Relaxed structures from a DFT study of interstitial Zn at the Ga core of the 90° Shockley partial in GaAs (F-43m)

They can include metastable forms and reference structures, such as a clean host or a free molecule. Learned potentials proposed many of the starting structures, and made any amorphous part.

The defect in the dipole's cell (As288Ga288Zn), relaxed in r2SCAN:
577
Lattice="19.6274 -19.6999 0.0151 21.968 19.6999 -0.0305 0 0 16.0337" pbc="T T T"
As 20.411 -16.821 0.014
As 15.67 -13.542 0.01
As 22.607 -13.524 0.011
Ga 17.985 -12.715 0.013
As 10.98 -10.264 0.016
As 17.966 -10.252 0.012
As 24.874 -10.216 0.008
Ga 20.284 -9.429 0.013
As 20.334 -6.97 0.016
As 27.213 -6.969 0.01
Ga 15.707 -6.154 0.008
Ga 29.522 -6.176 0.026
Ga 8.594 -6.135 0.011
Ga 22.654 -6.14 0.016
As 8.499 -3.67 0.007
As 15.842 -3.693 0.004
As 22.795 -3.682 0.019
As 29.586 -3.723 0.022
Ga 3.809 -2.87 0.007
Ga 18.209 -2.873 0.015
Ga 25.127 -2.85 0.018
As 18.56 -0.429 0.01
Ga 1.112 0.424 0.023
Ga 7.866 0.415 0.021
Ga 20.885 0.422 0.008
As 35.438 2.806 -0.004
As 21.141 2.872 0.008
As 14.349 3.027 0.001
Ga 30.608 3.609 0.045
Ga 23.474 3.71 0.004
Ga 37.74 3.694 -0.013
Ga 16.654 3.765 0.014
As 30.602 6.101 0.008
As 16.705 6.191 0.008
As 23.579 6.165 0.002
Ga 32.941 6.94 -0.008
Ga 19.007 6.993 0.004
Ga 25.91 6.98 -0.001
As 12.127 9.421 0.001
As 19.025 9.432 -0.003
As 25.944 9.441 -0.006
Ga 14.437 10.192 0.009
Ga 21.323 10.263 -0.006
Ga 28.27 10.26 -0.006
As 14.424 12.617 0.026
As 21.287 12.713 -0.014
As 28.244 12.726 -0.017
Ga 23.585 13.54 -0.016
As 23.481 15.993 -0.024
As 3.443 -0.419 0.054
Ga 31.914 -3.023 0.154
Ga 14.082 0.635 0.23
As 32.504 -0.633 0.563
Ga 11.793 0.566 1.094
As 34.757 -0.651 1.706
Ga 12.18 -6.082 1.946
As 12.241 -3.586 1.857
As 10.91 2.952 1.913
Ga 8.68 7.041 1.95
As 16.957 -16.832 2.02
Ga 19.255 -15.989 2.021
As 19.152 -13.535 2.018
As 26.025 -13.477 1.996
Ga 14.459 -12.761 2.016
Ga 21.454 -12.704 2.015
As 14.464 -10.273 2.011
As 21.437 -10.25 2.015
As 28.301 -10.233 1.999
Ga 30.608 -9.474 2.015
Ga 9.816 -9.412 2.024
Ga 16.795 -9.443 2.019
Ga 23.738 -9.41 2.016
As 16.846 -6.971 2.025
As 23.787 -6.96 2.019
As 30.608 -7.048 2.028
As 9.83 -6.913 2.01
Ga 19.185 -6.155 2.021
Ga 26.098 -6.14 2.017
As 5.022 -3.673 2.022
As 19.325 -3.693 2.029
As 26.222 -3.687 2.023
Ga 35.138 -3.067 1.964
Ga 21.67 -2.853 2.018
Ga 28.542 -2.881 2.045
Ga 7.338 -2.813 2.047
Ga 14.693 -2.839 1.99
As 22.003 -0.407 2.007
Ga 4.582 0.445 2.037
Ga 17.55 0.417 2.039
Ga 24.375 0.426 1.971
Ga 39.278 0.415 1.98
As 4.207 2.89 1.999
As 17.722 2.873 2.015
As 24.631 2.878 1.994
Ga 34.143 3.553 2.003
Ga 20.031 3.706 2.014
Ga 26.999 3.679 1.994
Ga 6.446 3.791 1.959
Ga 13.231 3.794 2.015
As 27.08 6.149 1.993
As 34.099 6.061 1.992
As 13.245 6.217 2.012
As 20.128 6.158 2.009
Ga 15.565 6.972 2.015
Ga 22.44 6.989 2.007
Ga 29.426 6.958 2.008
As 15.576 9.403 2.018
As 22.473 9.445 2.001
As 29.455 9.442 1.995
Ga 17.872 10.226 2.001
Ga 24.788 10.27 1.998
As 17.841 12.666 1.989
As 24.762 12.731 1.992
Ga 20.121 13.517 1.989
Ga 27.078 13.561 1.993
As 20.017 15.967 1.975
Ga 22.289 16.814 1.976
As 21.973 19.271 1.984
Ga 32.92 -6.337 2.068
As 32.905 -3.935 2.147
As 6.961 -0.35 2.146
As 15.26 -0.422 2.066
As 28.939 -0.438 2.06
As 31.706 2.811 2.108
Ga 31.277 0.392 2.385
Zn 10.012 0.873 2.986
As 11.901 -0.493 3.722
Ga 11.162 -2.875 3.94
As 38.094 -0.449 3.92
Ga 35.674 0.315 3.911
As 20.422 -16.822 4.021
Ga 22.701 -15.974 4.024
As 15.646 -13.578 4.018
As 22.606 -13.525 4.02
Ga 17.966 -12.737 4.021
Ga 24.89 -12.683 4.018
As 10.977 -10.282 4.024
As 17.959 -10.273 4.018
As 24.873 -10.237 4.018
Ga 13.297 -9.415 4.008
Ga 20.278 -9.442 4.019
Ga 27.171 -9.423 4.011
As 20.333 -6.984 4.019
As 27.2 -6.983 4.022
As 13.325 -6.918 3.987
Ga 29.508 -6.207 4.036
Ga 15.681 -6.13 4.026
Ga 22.65 -6.142 4.019
Ga 8.67 -6.043 4.021
As 36.256 -3.804 3.999
As 15.789 -3.656 4.038
As 22.788 -3.689 4.019
As 8.686 -3.521 4.019
Ga 3.786 -2.874 4.015
Ga 18.177 -2.857 4.026
Ga 25.112 -2.854 4.022
As 3.444 -0.417 4.014
As 25.414 -0.406 4.008
Ga 1.113 0.422 4.005
Ga 20.885 0.422 4.032
Ga 27.745 0.432 4.006
As 35.365 2.776 3.996
As 14.303 2.89 3.998
As 21.154 2.872 4.013
As 28.117 2.872 4.023
As 7.512 3.077 4.021
Ga 16.614 3.702 4.018
Ga 23.489 3.705 4.005
Ga 37.696 3.655 3.988
Ga 9.791 3.901 3.99
As 16.684 6.146 4.019
As 30.567 6.138 4.033
As 23.594 6.166 4.005
As 9.831 6.303 3.964
Ga 32.926 6.916 4.005
Ga 12.14 7.04 4.015
Ga 18.989 6.97 4.013
Ga 25.926 6.987 4.002
As 19.013 9.416 4.009
As 12.131 9.457 4.013
As 25.967 9.458 3.998
Ga 14.448 10.195 4.032
Ga 21.313 10.252 4.005
Ga 28.298 10.292 4.001
As 21.276 12.705 3.997
As 28.302 12.779 3.992
Ga 16.702 13.464 3.999
Ga 23.575 13.533 3.993
As 23.463 15.987 3.984
Ga 18.859 16.806 3.973
As 29.57 -3.769 4.052
As 18.535 -0.412 4.088
Ga 14.18 0.44 4.054
Ga 30.509 3.669 4.087
As 14.432 12.609 4.056
Ga 31.862 -2.998 4.159
Ga 7.941 0.684 4.221
As 32.312 -0.619 4.383
Ga 10.546 0.596 5.53
As 34.699 -0.594 5.926
Ga 39.224 0.396 5.946
As 10.933 2.98 5.929
As 16.935 -16.844 6.017
Ga 19.239 -16.003 6.022
As 19.142 -13.546 6.025
As 26.022 -13.459 6.044
Ga 14.438 -12.781 6.018
Ga 21.446 -12.714 6.027
As 14.455 -10.29 6.007
As 21.427 -10.258 6.025
As 28.301 -10.23 6.017
Ga 16.787 -9.459 6.019
Ga 30.607 -9.463 6.032
Ga 9.814 -9.42 6.028
Ga 23.729 -9.417 6.021
As 16.845 -6.99 6.015
As 23.772 -6.967 6.025
As 30.608 -7.043 6.04
As 9.827 -6.921 6.028
Ga 19.181 -6.167 6.02
Ga 12.177 -6.098 6.019
Ga 26.081 -6.149 6.025
As 5.013 -3.69 6.009
As 19.32 -3.709 6.018
As 26.188 -3.699 6.033
As 12.245 -3.605 6.024
Ga 35.122 -2.992 6.003
Ga 21.66 -2.868 6.019
Ga 28.499 -2.891 6.046
Ga 7.327 -2.837 6.008
As 21.98 -0.421 6.025
As 28.771 -0.446 6.031
Ga 4.504 0.44 6.022
Ga 24.299 0.437 6.008
As 4.209 2.894 6.017
As 17.702 2.863 6.028
As 24.605 2.884 6.021
Ga 34.083 3.504 6.021
Ga 13.246 3.749 6.008
Ga 20.024 3.69 6.017
Ga 26.96 3.706 6.025
As 34.079 6.028 6.003
As 20.125 6.147 6.015
As 13.256 6.185 6.005
As 27.064 6.168 6.018
Ga 8.685 7.043 5.996
Ga 15.565 6.97 6.028
Ga 22.44 6.978 6.01
Ga 29.41 6.972 6.038
As 15.578 9.403 6.039
As 22.473 9.435 6.006
As 29.448 9.45 6.016
Ga 17.873 10.23 6.015
Ga 24.788 10.26 6.003
As 17.839 12.67 6.011
As 24.758 12.721 5.994
Ga 20.118 13.527 5.999
Ga 27.073 13.547 5.993
As 20.014 15.979 5.985
Ga 22.288 16.824 5.986
As 21.969 19.281 5.973
Ga 32.914 -6.308 6.078
As 32.898 -3.908 6.14
Ga 14.657 -2.8 6.063
As 6.819 -0.392 6.071
Ga 17.353 0.419 6.088
As 31.642 2.751 6.077
Ga 6.442 3.816 6.062
As 14.951 -0.345 6.215
Ga 31.108 0.3 6.246
As 10.164 -0.428 7.714
Ga 10.829 -2.838 7.926
As 20.413 -16.828 8.024
Ga 22.691 -15.987 8.036
As 15.644 -13.567 8.023
As 22.605 -13.532 8.03
Ga 17.964 -12.731 8.027
Ga 24.876 -12.653 8.038
As 10.971 -10.286 8.033
As 17.952 -10.267 8.027
As 24.864 -10.219 8.03
Ga 13.301 -9.453 8.015
Ga 20.271 -9.441 8.028
Ga 27.167 -9.419 8.022
As 13.355 -6.973 7.999
As 20.318 -6.983 8.031
As 27.191 -6.984 8.029
Ga 15.701 -6.16 8.022
Ga 22.635 -6.151 8.03
Ga 29.497 -6.206 8.04
Ga 8.595 -6.14 8.033
As 29.555 -3.772 8.045
As 36.233 -3.791 8.025
As 8.508 -3.674 8.036
As 15.836 -3.698 8.021
As 22.757 -3.696 8.032
Ga 3.818 -2.863 8.026
Ga 18.199 -2.879 8.027
Ga 25.076 -2.86 8.028
As 38.154 -0.455 7.956
As 18.543 -0.434 8.032
As 25.348 -0.41 8.029
Ga 35.782 0.303 7.995
Ga 1.13 0.417 8.016
Ga 20.864 0.421 8.017
Ga 27.669 0.424 7.999
As 35.379 2.763 8
As 7.611 2.918 8.013
As 21.138 2.868 8.028
As 28.096 2.859 8.034
As 14.362 3.005 8.031
Ga 23.47 3.706 8.029
Ga 37.687 3.666 7.989
Ga 9.855 3.801 7.976
Ga 16.65 3.757 8.03
As 30.564 6.106 8.045
As 9.835 6.228 7.979
As 16.714 6.187 8.031
As 23.58 6.162 8.022
Ga 32.915 6.91 8.009
Ga 12.135 7.006 8.01
Ga 19.012 6.993 8.022
Ga 25.909 6.98 8.027
As 12.132 9.429 8.009
As 19.029 9.436 8.019
As 25.944 9.441 8.016
Ga 14.436 10.212 8.046
Ga 21.327 10.265 8.011
Ga 28.27 10.256 8.023
As 21.289 12.717 8.001
As 28.245 12.724 8.007
Ga 16.686 13.478 8.014
Ga 23.589 13.544 7.999
As 23.487 15.999 7.986
Ga 18.847 16.796 7.988
Ga 31.836 -2.962 8.131
As 3.49 -0.407 8.063
Ga 7.888 0.454 8.086
Ga 30.502 3.62 8.076
As 14.41 12.638 8.077
As 32.2 -0.573 8.255
Ga 13.9 0.623 8.296
Ga 11.662 0.617 9.342
As 12.251 -3.587 9.883
As 34.638 -0.528 9.94
As 10.965 2.931 9.936
As 16.949 -16.838 10.012
Ga 19.245 -15.997 10.024
As 19.147 -13.541 10.027
As 26.033 -13.485 10.017
Ga 14.446 -12.774 10.032
Ga 21.448 -12.713 10.03
As 14.457 -10.284 10.028
As 21.426 -10.259 10.03
As 28.306 -10.239 10.016
Ga 30.619 -9.481 10.026
Ga 9.814 -9.414 10.041
Ga 16.788 -9.449 10.034
Ga 23.725 -9.42 10.037
As 30.617 -7.061 10.028
As 16.838 -6.978 10.041
As 23.763 -6.973 10.035
As 9.83 -6.913 10.031
Ga 19.174 -6.161 10.038
Ga 26.071 -6.164 10.032
Ga 12.178 -6.077 9.965
As 5.03 -3.67 10.038
As 19.306 -3.701 10.047
As 26.164 -3.714 10.03
Ga 21.644 -2.862 10.039
Ga 28.469 -2.915 10.031
Ga 35.131 -2.9 10.022
Ga 14.693 -2.818 10.003
As 28.72 -0.464 9.988
As 21.926 -0.411 10.047
Ga 24.255 0.437 10.032
Ga 39.274 0.407 9.956
As 4.222 2.881 10.017
As 17.716 2.864 10.034
As 24.605 2.88 10.039
Ga 34.127 3.521 10.013
Ga 20.022 3.697 10.036
Ga 26.976 3.69 10.05
Ga 6.465 3.779 9.998
Ga 13.205 3.835 10.002
As 34.084 6.039 10.007
As 13.268 6.248 10.029
As 20.129 6.15 10.027
As 27.069 6.156 10.036
Ga 8.691 7.035 9.98
Ga 15.578 6.99 10.034
Ga 22.439 6.986 10.027
As 15.587 9.418 10.041
As 22.475 9.443 10.018
As 29.455 9.432 10.029
Ga 17.878 10.242 10.023
Ga 24.788 10.272 10.019
As 17.842 12.682 10.016
As 24.764 12.733 10.008
Ga 20.123 13.525 10.004
Ga 27.079 13.567 10.014
As 20.02 15.974 9.988
Ga 22.293 16.815 9.986
As 21.98 19.271 9.97
Ga 32.896 -6.231 10.098
Ga 7.345 -2.798 10.078
As 15.219 -0.405 10.08
Ga 4.641 0.435 10.071
Ga 17.512 0.41 10.059
As 31.682 2.731 10.085
Ga 29.424 6.942 10.058
As 32.878 -3.804 10.159
As 7.026 -0.339 10.208
Ga 31.058 0.303 10.216
As 11.765 -0.374 11.656
Ga 35.866 0.388 11.838
Ga 11.184 -2.765 11.934
As 20.415 -16.824 12.027
Ga 22.698 -15.987 12.033
As 15.67 -13.55 12.029
As 22.602 -13.537 12.033
Ga 17.983 -12.721 12.031
Ga 24.888 -12.703 12.033
As 10.977 -10.279 12.04
As 17.965 -10.261 12.033
As 24.859 -10.261 12.034
Ga 27.156 -9.463 12.027
Ga 13.298 -9.409 12.022
Ga 20.28 -9.438 12.035
As 20.328 -6.982 12.037
As 27.164 -7.034 12.033
As 13.325 -6.914 12.004
Ga 29.474 -6.312 12.029
Ga 15.681 -6.125 12.042
Ga 22.641 -6.146 12.038
Ga 8.672 -6.017 12.039
As 29.477 -3.904 12.015
As 36.256 -3.765 12.013
As 22.767 -3.694 12.039
As 8.701 -3.501 12.042
Ga 3.785 -2.875 12.026
Ga 25.085 -2.867 12.035
As 3.443 -0.42 12.015
As 25.351 -0.417 12.032
As 38.212 -0.434 11.968
Ga 1.119 0.422 11.997
Ga 27.664 0.394 11.975
As 28.142 2.826 12.049
As 35.425 2.828 12.002
As 14.28 2.875 11.986
As 21.142 2.872 12.044
As 7.561 3.011 12.016
Ga 16.582 3.685 12.028
Ga 23.475 3.71 12.042
Ga 37.734 3.689 11.988
Ga 9.841 3.822 11.957
As 16.682 6.133 12.031
As 9.841 6.248 11.972
As 23.589 6.17 12.032
Ga 32.933 6.92 12.015
Ga 12.132 7.037 12.028
Ga 18.985 6.961 12.027
Ga 25.92 6.996 12.033
As 19.016 9.408 12.02
As 12.13 9.458 12.033
As 25.966 9.465 12.023
Ga 14.441 10.219 12.041
Ga 21.312 10.251 12.02
Ga 28.299 10.299 12.023
As 21.279 12.703 12.008
As 28.306 12.786 12.012
Ga 16.698 13.495 12.019
Ga 23.575 13.533 12.007
As 23.465 15.986 11.994
Ga 18.875 16.812 11.992
As 15.784 -3.655 12.053
Ga 18.17 -2.859 12.051
As 18.523 -0.415 12.107
Ga 14.059 0.406 12.057
Ga 20.864 0.422 12.081
Ga 30.582 3.567 12.101
As 30.592 6.071 12.069
As 14.425 12.644 12.057
Ga 31.704 -3.033 12.178
Ga 8.053 0.623 12.287
As 31.206 -0.63 12.638
Ga 10.295 0.608 13.31
As 28.941 -0.599 13.805
As 34.885 -0.467 13.879
As 10.93 2.92 13.934
As 16.953 -16.828 14.032
Ga 19.252 -15.993 14.036
As 19.151 -13.537 14.039
Ga 14.498 -12.718 14.033
Ga 21.452 -12.712 14.039
As 21.428 -10.257 14.041
As 14.482 -10.245 14.024
As 28.308 -10.249 14.032
Ga 9.815 -9.41 14.041
Ga 16.81 -9.431 14.037
Ga 23.727 -9.425 14.036
As 16.857 -6.969 14.033
As 23.765 -6.978 14.041
As 9.828 -6.912 14.041
Ga 19.192 -6.154 14.042
Ga 26.074 -6.179 14.039
Ga 12.174 -6.072 14.026
As 4.999 -3.699 14.023
As 19.33 -3.699 14.041
As 26.16 -3.735 14.041
As 12.231 -3.577 14.025
Ga 28.469 -2.997 14.006
Ga 21.671 -2.86 14.049
Ga 35.109 -2.932 13.998
Ga 7.301 -2.822 14.017
Ga 39.319 0.424 13.967
As 4.204 2.885 14.027
As 17.686 2.863 14.042
As 24.624 2.884 14.043
Ga 13.214 3.733 13.986
Ga 20.009 3.692 14.039
Ga 26.988 3.691 14.029
Ga 34.244 3.665 14.032
Ga 6.457 3.777 14.028
As 20.118 6.146 14.034
As 34.15 6.136 14.02
As 13.251 6.175 14.017
As 27.076 6.157 14.035
Ga 8.695 7.016 13.992
Ga 15.557 6.964 14.029
Ga 22.431 6.981 14.03
Ga 29.426 6.957 14.045
As 15.577 9.398 14.037
As 22.468 9.437 14.024
As 29.455 9.442 14.028
Ga 17.874 10.22 14.021
Ga 24.781 10.262 14.021
As 17.85 12.659 14.007
As 24.752 12.72 14.012
Ga 20.127 13.522 14.012
Ga 27.064 13.546 14.006
As 20.03 15.974 13.997
Ga 22.302 16.82 14.002
As 22.023 19.282 13.99
As 26.029 -13.487 14.05
Ga 30.611 -9.464 14.054
As 30.613 -7.038 14.058
Ga 32.917 -6.277 14.079
As 32.892 -3.851 14.121
Ga 14.646 -2.811 14.081
As 6.739 -0.406 14.079
As 22.009 -0.415 14.062
Ga 4.456 0.425 14.054
Ga 17.358 0.419 14.097
Ga 24.341 0.436 14.062
As 31.917 2.797 14.12
As 14.97 -0.359 14.182
Ga 32.627 0.405 14.327
As 10.163 -0.413 15.627
Ga 10.812 -2.811 15.93
Ga 35.958 0.365 15.881
Ga 9.803 3.776 15.914
Ga 22.691 -15.979 16.04
Ga 24.883 -12.655 16.037
Ga 13.312 -9.433 16.033
Ga 27.179 -9.411 16.03
As 13.358 -6.954 16.008
As 36.259 -3.81 15.981
As 25.568 -0.413 16.001
As 38.263 -0.444 15.979
Ga 27.998 0.411 15.997
As 7.577 2.887 16.019
As 28.199 2.861 16.011
As 9.83 6.206 15.996
Ga 12.127 6.992 16.017
Ga 16.704 13.454 16.004
Ga 18.871 16.792 15.998
